Relaxed structures from a DFT study of In on Al's site at the threading screw (c-type) dislocation in AlN (P63mc)

They can include metastable forms and reference structures, such as a clean host or a free molecule. Learned potentials proposed many of the starting structures, and made any amorphous part.

The defect in the dipole's cell (Al335InN336), relaxed in r2SCAN:
672
Lattice="17.0646 -18.8737 2.4891 20.2065 18.8737 -2.4891 0 0 9.9566" pbc="T T T"
N 26.642 11.683 -1.418
N 17.379 11.67 -1.331
N 15.846 14.322 -1.319
N 20.459 11.691 -1.206
N 23.552 11.693 -1.236
N 18.91 14.403 -1.103
N 22.005 14.402 -1.051
Al 14.233 9.886 -1.023
Al 26.669 9.882 -0.873
Al 15.803 7.221 -0.823
Al 17.354 9.881 -0.765
Al 15.799 12.535 -0.825
N 20.448 17.107 -0.799
Al 25.116 7.191 -0.744
Al 20.454 9.887 -0.653
Al 23.56 9.888 -0.69
Al 25.117 12.578 -0.675
Al 17.35 4.505 -0.555
Al 18.903 7.19 -0.646
Al 22.009 7.19 -0.619
Al 18.899 12.583 -0.625
Al 22.007 12.583 -0.575
Al 20.457 4.498 -0.463
Al 23.574 4.494 -0.517
Al 17.338 15.27 -0.519
Al 20.451 15.276 -0.392
Al 18.908 1.812 -0.228
Al 22.022 1.809 -0.218
N 4.917 4.496 -0.111
N 31.182 1.856 -0.011
Al 23.532 -0.879 0.119
Al 1.797 0.882 0.086
Al 4.896 0.88 0.089
Al 35.951 0.879 0.132
N 7.982 4.612 0.095
Al 14.118 -0.915 0.2
Al 7.942 0.923 0.248
N 9.335 2.072 0.172
N 32.827 4.515 0.21
Al 26.574 -0.925 0.305
Al 32.755 0.918 0.256
N 9.602 7.206 0.401
Al 15.766 -3.569 0.494
Al 25.084 -3.593 0.532
Al 6.458 3.589 0.479
N 11.162 9.893 0.543
N 11.066 -4.498 0.6
N 11.16 4.504 0.587
N 29.789 -4.503 0.671
Al 29.696 -1.5 0.737
Al 11.066 1.499 0.673
N 29.708 4.502 0.683
Al 12.665 -3.524 0.824
Al 7.984 6.347 0.806
N 12.712 7.204 0.76
Al 26.604 -6.345 0.895
Al 31.307 3.525 0.898
Al 9.45 3.77 0.881
N 28.186 7.193 0.882
N 14.262 9.899 0.879
Al 28.076 -3.769 0.954
N 12.874 1.964 1.039
N 26.63 9.879 1.026
N 7.976 -4.485 1.055
N 31.505 -1.962 1.103
N 26.621 4.487 1.127
N 14.283 4.555 1.097
N 15.819 7.211 1.077
N 17.363 9.9 1.133
N 15.807 12.601 1.07
Al 11.129 -6.282 1.178
N 9.56 -1.737 1.221
Al 11.121 6.303 1.166
N 25.082 7.189 1.152
N 20.451 9.895 1.247
N 23.541 9.896 1.21
N 25.089 12.596 1.227
Al 9.569 -8.988 1.319
Al 29.743 -6.299 1.271
N 4.899 -4.476 1.345
N 28.198 1.737 1.288
N 17.348 4.475 1.345
Al 29.777 6.282 1.282
N 18.903 7.183 1.254
N 21.995 7.185 1.282
Al 12.677 8.998 1.318
N 18.905 12.607 1.274
N 21.997 12.602 1.325
N 20.445 4.475 1.438
N 23.544 4.478 1.386
N 17.348 15.312 1.372
Al 9.563 -3.618 1.511
N 6.427 -1.777 1.527
Al 28.218 8.983 1.467
Al 14.223 11.689 1.474
N 20.447 15.303 1.506
Al 8.014 -6.299 1.551
Al 31.332 -3.678 1.632
N 34.402 -1.747 1.629
N 15.771 1.751 1.581
N 25.069 1.778 1.574
Al 28.207 3.618 1.584
Al 12.705 3.683 1.559
Al 14.239 6.345 1.576
Al 26.661 6.299 1.64
Al 15.789 9.006 1.621
N 3.347 -1.771 1.667
N 18.883 1.771 1.672
N 21.989 1.773 1.683
Al 25.104 8.984 1.719
Al 17.339 11.689 1.747
Al 26.65 11.652 1.665
Al 15.763 14.389 1.734
Al 17.337 6.297 1.814
Al 18.895 8.989 1.8
Al 22.001 8.989 1.835
Al 23.553 11.683 1.842
Al 6.466 -3.611 1.915
Al 15.774 3.609 1.916
Al 20.446 6.293 1.914
Al 23.554 6.295 1.864
Al 20.445 11.686 1.87
N 17.305 -0.924 1.993
N 20.43 -0.918 1.986
N 23.537 -0.924 2.024
N 1.792 0.921 1.987
N 4.899 0.926 1.994
N 35.94 0.929 2.027
Al 25.109 3.611 1.968
Al 18.881 14.384 1.973
Al 21.998 14.378 2.026
Al 3.356 -3.602 2.074
N 14.093 -0.969 2.119
N 7.949 0.935 2.113
Al 18.886 3.603 2.077
Al 21.998 3.603 2.093
Al 7.881 -0.891 2.223
N 26.579 -0.936 2.169
Al 32.768 -0.948 2.246
Al 10.666 -0.716 2.204
Al 14.137 0.951 2.188
N 32.73 0.972 2.176
N 18.865 -14.384 2.331
N 18.874 -3.603 2.263
N 21.996 -3.601 2.281
Al 4.89 -0.914 2.335
Al 29.307 0.717 2.268
Al 17.319 0.915 2.338
Al 26.522 0.891 2.277
Al 20.433 17.068 2.272
N 15.737 -14.383 2.42
N 20.451 -6.275 2.434
N 15.746 -3.605 2.388
N 25.104 -3.616 2.437
Al 1.795 -0.912 2.374
Al 35.951 -0.911 2.372
Al 20.434 0.915 2.373
Al 23.53 0.916 2.365
N 10.976 0.999 2.434
N 6.481 3.608 2.385
N 17.309 -11.712 2.507
N 20.429 -11.704 2.478
N 18.874 -8.987 2.549
N 22.005 -8.967 2.544
N 17.299 -6.279 2.484
N 23.553 -6.297 2.541
N 29.607 -1 2.498
N 23.525 -11.648 2.606
N 15.743 -8.988 2.62
N 14.197 -11.673 2.692
N 25.111 -8.993 2.733
N 14.202 -6.332 2.692
N 12.634 -3.675 2.73
Al 15.74 -1.757 2.729
Al 18.872 -1.772 2.668
Al 21.985 -1.772 2.688
Al 3.349 1.776 2.673
N 9.558 3.694 2.741
N 8.036 6.321 2.706
N 26.652 -6.322 2.794
N 28.181 -3.695 2.812
Al 25.067 -1.781 2.819
Al 6.437 1.776 2.774
Al 34.377 1.759 2.778
N 31.277 3.679 2.803
Al 17.311 -15.3 2.872
Al 20.42 -15.301 2.853
N 12.631 -8.987 2.882
Al 20.438 -4.46 2.918
N 9.622 8.985 2.885
Al 14.201 -15.301 3.039
Al 18.874 -12.605 3.034
N 11.071 -11.675 2.994
Al 18.882 -7.142 3.032
Al 17.322 -4.461 2.969
Al 23.536 -4.478 3.005
Al 9.494 1.849 3.045
Al 4.916 4.463 2.968
Al 15.763 -12.608 3.135
Al 21.978 -12.6 3.081
Al 17.298 -9.917 3.108
Al 20.461 -9.906 3.07
Al 21.983 -7.172 3.102
N 11.079 -6.298 3.079
Al 28.124 -1.85 3.108
N 11.165 6.278 3.067
Al 23.527 -9.87 3.225
N 9.528 -8.986 3.216
Al 15.786 -7.198 3.194
N 29.782 -6.277 3.171
Al 14.24 -4.531 3.176
Al 7.981 4.518 3.226
Al 32.883 4.531 3.248
N 29.729 6.301 3.184
N 12.717 8.974 3.218
Al 14.217 -9.887 3.325
Al 25.076 -7.197 3.282
Al 26.604 -4.518 3.297
Al 12.724 -1.953 3.316
Al 12.665 -12.583 3.377
N 9.419 -3.723 3.38
Al 31.364 1.955 3.383
N 28.185 8.992 3.367
N 14.267 11.677 3.371
Al 26.641 -9.877 3.475
Al 12.674 -7.198 3.476
N 7.953 -6.328 3.451
N 31.298 -3.523 3.53
N 12.674 3.526 3.456
N 28.068 3.725 3.453
N 14.254 6.274 3.47
N 26.606 6.333 3.541
Al 9.573 7.193 3.472
N 15.812 8.979 3.519
Al 11.115 -9.894 3.622
Al 28.189 -7.186 3.585
N 25.078 8.997 3.619
Al 11.134 9.891 3.625
N 17.368 11.682 3.642
N 26.632 11.672 3.566
N 15.834 14.387 3.617
Al 11.098 -4.509 3.666
Al 11.077 4.497 3.685
Al 29.742 4.511 3.75
N 17.351 6.271 3.712
N 18.907 8.977 3.699
N 21.997 8.985 3.736
N 23.547 11.7 3.743
Al 9.563 -7.206 3.836
Al 29.702 -4.493 3.768
N 6.424 -3.577 3.825
N 10.959 -1.373 3.8
N 15.79 3.566 3.807
N 20.447 6.275 3.814
N 23.535 6.28 3.766
Al 12.668 7.192 3.849
N 20.456 11.692 3.771
N 29.603 1.369 3.865
N 25.073 3.58 3.878
N 18.909 14.398 3.876
N 22.008 14.404 3.927
N 3.336 -3.573 3.974
N 18.889 3.576 3.975
N 21.985 3.576 3.992
Al 28.213 7.205 3.951
Al 14.231 9.886 3.958
N 7.899 -0.871 4.07
N 14.129 0.872 4.104
N 26.545 0.871 4.125
Al 26.658 9.879 4.11
Al 15.791 12.575 4.13
Al 7.964 -4.594 4.171
Al 9.284 -2.056 4.206
N 4.876 -0.879 4.234
N 32.757 -0.865 4.162
N 17.313 0.884 4.23
Al 14.201 4.49 4.151
Al 26.609 4.594 4.244
Al 15.78 7.192 4.154
Al 25.09 7.22 4.236
Al 17.342 9.883 4.208
N 20.465 17.105 4.174
Al 31.092 -1.764 4.327
N 1.786 -0.881 4.272
N 35.941 -0.876 4.265
N 20.431 0.887 4.271
N 23.522 0.883 4.265
Al 12.465 1.77 4.261
Al 27.927 2.055 4.27
Al 18.888 7.189 4.33
Al 20.447 9.888 4.324
Al 23.55 9.898 4.289
Al 25.115 12.583 4.303
Al 4.897 -4.503 4.424
Al 17.318 4.496 4.42
Al 21.995 7.195 4.36
Al 18.897 12.58 4.353
Al 22.004 12.586 4.404
Al 20.436 4.499 4.514
Al 23.541 4.504 4.465
Al 17.345 15.265 4.458
N 15.803 -1.805 4.624
N 18.899 -1.795 4.566
N 22.022 -1.793 4.588
Al 34.342 -1.801 4.649
N 3.376 1.805 4.573
Al 15.712 1.807 4.601
Al 20.455 15.275 4.583
Al 6.427 -1.81 4.664
N 25.156 -1.806 4.721
N 6.517 1.803 4.675
Al 18.867 1.811 4.742
Al 25.07 1.812 4.71
N 34.441 1.821 4.674
N 17.307 -15.267 4.772
N 20.425 -15.269 4.754
N 20.465 -4.455 4.817
Al 3.34 -1.809 4.751
Al 21.982 1.812 4.767
N 14.179 -15.269 4.934
N 18.876 -12.581 4.938
N 20.608 -9.979 4.943
N 18.887 -6.995 4.903
N 17.318 -4.462 4.867
N 23.576 -4.494 4.909
N 9.698 1.853 4.902
N 4.94 4.489 4.871
N 15.733 -12.609 5.034
N 22.012 -12.605 4.981
N 17.157 -9.992 4.982
N 22.001 -7.184 5.007
N 28.338 -1.856 4.967
N 23.588 -9.879 5.125
N 15.791 -7.224 5.098
N 14.265 -4.606 5.073
N 12.912 -2.067 5.15
Al 17.351 -0.873 5.065
Al 20.453 -0.875 5.063
Al 23.572 -0.872 5.109
Al 1.816 0.882 5.065
Al 4.932 0.878 5.078
Al 35.989 0.882 5.099
N 8.059 4.511 5.117
N 32.906 4.616 5.145
Al 17.304 -17.097 5.176
N 14.168 -9.879 5.225
N 25.12 -7.199 5.18
N 26.693 -4.515 5.188
Al 14.303 -0.913 5.225
Al 26.765 -0.92 5.235
Al 8.128 0.918 5.179
N 31.551 2.076 5.217
N 12.638 -12.542 5.268
Al 18.894 -3.561 5.338
Al 32.945 0.925 5.285
Al 18.871 -14.403 5.407
N 12.644 -7.2 5.379
Al 22.013 -3.556 5.361
N 9.615 7.193 5.37
Al 15.756 -14.418 5.502
N 11.074 -9.886 5.523
N 28.242 -7.2 5.484
Al 20.458 -6.224 5.518
Al 15.781 -3.57 5.457
Al 25.111 -3.575 5.528
Al 6.481 3.573 5.475
N 11.164 9.883 5.524
Al 17.298 -11.739 5.591
Al 20.459 -11.728 5.561
In 18.885 -8.976 5.589
Al 22.029 -8.984 5.635
Al 23.548 -6.273 5.621
Al 17.325 -6.232 5.565
N 11.086 -4.497 5.565
N 11.181 4.499 5.579
N 29.729 4.506 5.65
Al 23.527 -11.677 5.69
Al 15.746 -9.01 5.713
N 9.534 -7.196 5.737
N 29.811 -4.502 5.662
Al 11.181 -1.494 5.651
Al 29.823 1.499 5.716
N 12.709 7.189 5.746
Al 14.22 -11.68 5.761
Al 25.106 -8.985 5.817
Al 14.263 -6.342 5.782
Al 9.582 3.525 5.803
Al 8.023 6.29 5.777
Al 26.648 -6.29 5.867
Al 12.796 -3.765 5.858
Al 28.212 -3.525 5.877
Al 31.441 3.771 5.933
N 28.185 7.21 5.853
N 14.265 9.88 5.856
Al 12.656 -8.991 5.964
N 9.372 -1.958 6.018
N 14.271 4.486 6.034
N 15.814 7.187 6.05
N 26.641 9.902 6.009
N 15.847 12.541 6.03
Al 11.116 -11.679 6.08
Al 11.125 -6.297 6.144
N 7.963 -4.549 6.075
N 28.013 1.963 6.082
N 26.609 4.556 6.148
N 25.079 7.213 6.137
N 17.371 9.874 6.107
N 12.687 1.739 6.2
Al 11.118 6.282 6.157
Al 29.775 6.303 6.249
N 18.906 7.177 6.231
N 20.456 9.892 6.226
N 23.543 9.906 6.19
N 25.102 12.608 6.202
Al 9.565 -8.989 6.295
Al 29.741 -6.282 6.261
N 4.898 -4.469 6.324
N 31.321 -1.736 6.267
N 17.349 4.476 6.323
N 21.997 7.185 6.261
Al 12.679 8.985 6.296
N 18.918 12.595 6.255
N 22.006 12.604 6.304
N 20.45 4.472 6.416
N 23.546 4.474 6.365
Al 28.225 8.998 6.446
Al 14.24 11.668 6.44
N 17.381 15.297 6.367
Al 9.541 -3.677 6.537
N 15.821 1.778 6.505
Al 12.684 3.619 6.489
Al 14.233 6.299 6.529
N 20.469 15.302 6.482
Al 8.008 -6.338 6.553
Al 31.312 -3.617 6.563
N 34.451 -1.775 6.553
N 6.476 -1.746 6.56
N 25.118 1.75 6.607
N 18.901 1.772 6.645
Al 28.186 3.68 6.61
Al 26.657 6.343 6.642
Al 15.79 8.987 6.594
Al 26.674 11.687 6.644
N 3.364 -1.767 6.652
N 22.008 1.769 6.668
Al 25.108 9.005 6.702
Al 17.363 11.653 6.724
Al 15.845 14.28 6.733
Al 17.339 6.295 6.792
Al 23.558 6.296 6.842
Al 18.902 8.978 6.778
Al 22.006 8.989 6.814
Al 20.458 11.682 6.85
Al 23.565 11.692 6.82
Al 6.472 -3.604 6.895
Al 15.782 3.612 6.893
Al 25.117 3.607 6.948
Al 20.451 6.29 6.893
N 17.349 -0.925 6.972
N 20.458 -0.921 6.965
N 23.581 -0.928 7.005
N 1.819 0.924 6.966
N 4.942 0.93 6.973
N 35.985 0.93 7.004
Al 18.913 14.372 6.954
Al 22.017 14.379 7.004
N 17.325 -17.065 7.075
Al 3.36 -3.598 7.056
N 14.301 -0.935 7.091
N 32.94 0.937 7.149
N 8.152 0.975 7.099
Al 18.893 3.603 7.052
Al 22.005 3.6 7.075
N 18.891 -3.605 7.241
N 26.786 -0.975 7.154
Al 8.109 -0.946 7.168
Al 30.212 -0.715 7.247
Al 11.58 0.719 7.182
Al 14.367 0.891 7.203
Al 26.75 0.947 7.224
N 18.88 -14.379 7.308
N 22.01 -3.607 7.262
Al 4.928 -0.91 7.317
Al 32.997 -0.89 7.257
Al 35.99 -0.911 7.345
Al 17.358 0.915 7.313
Al 20.473 17.066 7.257
N 15.764 -14.374 7.402
N 20.437 -6.293 7.424
N 15.772 -3.613 7.364
N 25.126 -3.616 7.423
N 11.272 -0.997 7.412
Al 1.814 -0.91 7.352
Al 20.454 0.913 7.351
Al 23.569 0.912 7.35
N 6.497 3.613 7.37
N 17.32 -11.685 7.495
N 20.442 -11.685 7.467
N 21.995 -8.991 7.538
N 17.332 -6.295 7.472
N 23.558 -6.299 7.52
N 29.912 1.001 7.478
N 23.552 -11.682 7.587
N 15.771 -8.993 7.616
Al 18.9 -1.775 7.65
Al 3.375 1.779 7.648
N 14.219 -11.644 7.662
N 18.881 -8.991 7.707
N 25.115 -9.002 7.712
N 14.222 -6.321 7.682
N 12.693 -3.693 7.718
Al 22.011 -1.776 7.665
Al 6.505 1.764 7.709
N 9.612 3.679 7.708
N 8.041 6.334 7.669
Al 20.435 -15.3 7.832
N 26.666 -6.337 7.757
N 28.239 -3.681 7.781
Al 15.813 -1.777 7.752
Al 25.139 -1.766 7.756
Al 34.452 1.782 7.799
N 31.338 3.698 7.791
Al 17.329 -15.297 7.852
N 12.637 -8.977 7.863
Al 17.341 -4.472 7.944
Al 20.445 -4.469 7.896
Al 4.92 4.471 7.947
Al 14.226 -15.282 8.002
Al 18.883 -12.598 8.009
N 11.085 -11.661 7.983
N 11.086 -6.273 8.045
Al 23.549 -4.476 7.988
Al 12.755 -1.848 8.022
Al 15.776 -12.594 8.107
Al 21.988 -12.604 8.06
Al 20.455 -9.904 8.14
Al 18.888 -7.16 8.105
Al 21.986 -7.18 8.075
Al 31.395 1.852 8.088
N 11.166 6.299 8.058
N 29.736 6.281 8.149
Al 17.315 -9.909 8.176
Al 23.538 -9.892 8.198
N 9.533 -8.966 8.196
Al 15.8 -7.195 8.177
N 29.787 -6.303 8.162
Al 14.27 -4.518 8.203
Al 26.633 -4.535 8.227
Al 8.006 4.534 8.155
N 12.716 8.984 8.195
Al 14.229 -9.871 8.302
Al 25.083 -7.202 8.252
Al 9.522 1.956 8.296
Al 32.914 4.521 8.276
N 28.192 8.981 8.346
N 14.27 11.672 8.342
Al 12.705 -12.528 8.364
Al 12.68 -7.186 8.45
N 7.994 -6.269 8.448
N 31.45 -3.726 8.432
N 9.574 -3.522 8.435
Al 28.154 -1.957 8.361
N 12.827 3.725 8.359
N 14.294 6.329 8.43
Al 26.643 -9.891 8.451
N 28.221 3.525 8.507
N 26.648 6.277 8.536
Al 9.57 7.196 8.455
N 15.824 8.994 8.495
Al 11.118 -9.877 8.603
Al 28.192 -7.197 8.569
Al 11.148 4.511 8.645
N 25.094 8.982 8.599
Al 11.127 9.884 8.602
Al 11.171 -4.493 8.663
Al 29.775 -4.512 8.728
Al 29.816 4.497 8.746
N 17.365 6.279 8.694
N 23.55 6.271 8.741
N 18.917 8.974 8.679
N 22.004 8.981 8.714
Al 9.582 -7.185 8.827
N 6.457 -3.561 8.785
N 29.916 -1.371 8.843
N 11.287 1.375 8.779
N 15.823 3.579 8.803
N 25.107 3.565 8.838
N 20.459 6.273 8.793
Al 12.683 7.205 8.815
Al 28.231 7.19 8.941
N 3.358 -3.572 8.954
N 14.347 0.873 9.05
N 18.912 3.575 8.952
N 22.008 3.574 8.973
Al 8.046 -4.485 9.13
N 8.117 -0.866 9.083
N 32.974 -0.87 9.104
N 26.762 0.866 9.139
Al 31.592 -2.055 9.248
Al 9.782 -1.765 9.24
N 4.934 -0.878 9.21
N 35.998 -0.878 9.244
N 17.372 0.882 9.212
N 20.462 0.884 9.25
N 23.579 0.879 9.242
Al 12.963 2.058 9.184
Al 26.692 4.488 9.201
Al 14.283 4.595 9.15
N 1.818 -0.881 9.251
Al 28.426 1.766 9.304
Al 4.93 -4.491 9.399
N 3.349 1.806 9.547
Al 6.535 -1.802 9.58
N 18.872 -1.802 9.55
N 21.989 -1.804 9.563
N 6.441 1.819 9.605
Al 15.82 1.813 9.642
Al 25.177 1.804 9.627
N 20.437 -15.266 9.732
Al 3.381 -1.806 9.722
N 15.731 -1.799 9.653
N 25.078 -1.822 9.651
Al 34.45 -1.809 9.689
N 34.364 1.805 9.7
N 17.322 -15.263 9.753
N 17.307 -4.485 9.845
N 20.435 -4.486 9.794
N 14.207 -15.256 9.906
N 18.878 -12.58 9.908
N 23.548 -4.505 9.887
N 12.55 -1.853 9.879
N 15.757 -12.575 10.007
N 21.996 -12.584 9.958
N 20.45 -9.893 10.032
N 18.875 -7.166 9.997
N 21.992 -7.186 9.973
Al 20.433 -0.879 10.042
N 17.306 -9.894 10.066
N 23.548 -9.885 10.093
N 15.76 -7.191 10.071
N 26.612 -4.615 10.123
N 14.188 -4.511 10.094
Al 17.316 -0.874 10.055
Al 17.331 -17.094 10.158
N 14.196 -9.873 10.199
N 25.091 -7.229 10.151
N 27.967 -2.075 10.194
N 12.66 -12.547 10.263
N 12.633 -7.192 10.348
Al 18.878 -3.57 10.32
Al 21.987 -3.571 10.338
Al 18.88 -14.399 10.386
N 26.672 -9.89 10.352
Al 15.776 -14.394 10.474
Al 20.433 -11.707 10.545
N 11.084 -9.885 10.5
N 28.226 -7.207 10.471
Al 20.443 -6.26 10.503
Al 17.327 -11.708 10.574
Al 18.88 -8.981 10.582
Al 21.994 -8.972 10.612
Al 17.316 -6.261 10.553
Al 23.533 -6.283 10.595
Al 23.521 -11.677 10.661
Al 15.767 -8.978 10.691
N 9.539 -7.191 10.724
Al 14.237 -11.671 10.751
Al 25.079 -9.002 10.79
Al 14.224 -6.289 10.756
Al 12.668 -8.983 10.94
Al 11.122 -11.682 11.052
N 17.297 -17.068 12.058
